Relaxed crystal structures

LiFe6P4 (P-6m2), relaxed in r2SCAN:
{"group": "P-6m2", "cell": {"a": 6.843, "c": 3.229}, "sites": [["Li", "1a", 0, 0, 0], ["Fe", "3j", 0.5372, 0.4628, 0], ["Fe", "3k", 0.1998, 0.8002, 0.5], ["P", "1c", "1/3", "2/3", 0], ["P", "3k", 0.8254, 0.1746, 0.5]]}

LiMn3Co3P4 (P-6m2), relaxed in r2SCAN:
{"group": "P-6m2", "cell": {"a": 6.69, "c": 3.401}, "sites": [["Li", "1a", 0, 0, 0], ["Mn", "3j", 0.537, 0.463, 0], ["Co", "3k", 0.2028, 0.7972, 0.5], ["P", "1c", "1/3", "2/3", 0], ["P", "3k", 0.8297, 0.1703, 0.5]]}

LiMn3Fe3P4 (P-6m2), relaxed in r2SCAN:
{"group": "P-6m2", "cell": {"a": 6.825, "c": 3.253}, "sites": [["Li", "1a", 0, 0, 0], ["Mn", "3j", 0.5369, 0.4631, 0], ["Fe", "3k", 0.2019, 0.7981, 0.5], ["P", "1c", "1/3", "2/3", 0], ["P", "3k", 0.8289, 0.1711, 0.5]]}

CaMn3Fe3P4 (P-6m2), relaxed in r2SCAN:
{"group": "P-6m2", "cell": {"a": 6.988, "c": 3.477}, "sites": [["Ca", "1a", 0, 0, 0], ["Mn", "3j", 0.5337, 0.4663, 0], ["Fe", "3k", 0.2061, 0.7939, 0.5], ["P", "1c", "1/3", "2/3", 0], ["P", "3k", 0.8185, 0.1815, 0.5]]}

CaMn3Ru3P4 (P-6m2), relaxed in r2SCAN:
{"group": "P-6m2", "cell": {"a": 7.168, "c": 3.503}, "sites": [["Ca", "1a", 0, 0, 0], ["Mn", "3j", 0.5404, 0.4596, 0], ["Ru", "3k", 0.2032, 0.7968, 0.5], ["P", "1c", "1/3", "2/3", 0], ["P", "3k", 0.8203, 0.1797, 0.5]]}

MgFe6P4 (P-6m2), relaxed in r2SCAN:
{"group": "P-6m2", "cell": {"a": 6.871, "c": 3.259}, "sites": [["Mg", "1a", 0, 0, 0], ["Fe", "3j", 0.5369, 0.4631, 0], ["Fe", "3k", 0.199, 0.801, 0.5], ["P", "1c", "1/3", "2/3", 0], ["P", "3k", 0.821, 0.179, 0.5]]}

MgFe3Co3P4 (P-6m2), relaxed in r2SCAN:
{"group": "P-6m2", "cell": {"a": 6.665, "c": 3.264}, "sites": [["Mg", "1a", 0, 0, 0], ["Co", "3j", 0.5387, 0.4613, 0], ["Fe", "3k", 0.1985, 0.8015, 0.5], ["P", "1c", "1/3", "2/3", 0], ["P", "3k", 0.8148, 0.1852, 0.5]]}

ScMn3Fe3P4 (P-6m2), relaxed in r2SCAN:
{"group": "P-6m2", "cell": {"a": 6.895, "c": 3.311}, "sites": [["Sc", "1a", 0, 0, 0], ["Mn", "3j", 0.5347, 0.4653, 0], ["Fe", "3k", 0.2005, 0.7995, 0.5], ["P", "1c", "1/3", "2/3", 0], ["P", "3k", 0.822, 0.178, 0.5]]}

TiMn3Fe3P4 (P-6m2), relaxed in r2SCAN:
{"group": "P-6m2", "cell": {"a": 6.929, "c": 3.219}, "sites": [["Ti", "1a", 0, 0, 0], ["Mn", "3j", 0.5347, 0.4653, 0], ["Fe", "3k", 0.1999, 0.8001, 0.5], ["P", "1c", "1/3", "2/3", 0], ["P", "3k", 0.8271, 0.1729, 0.5]]}
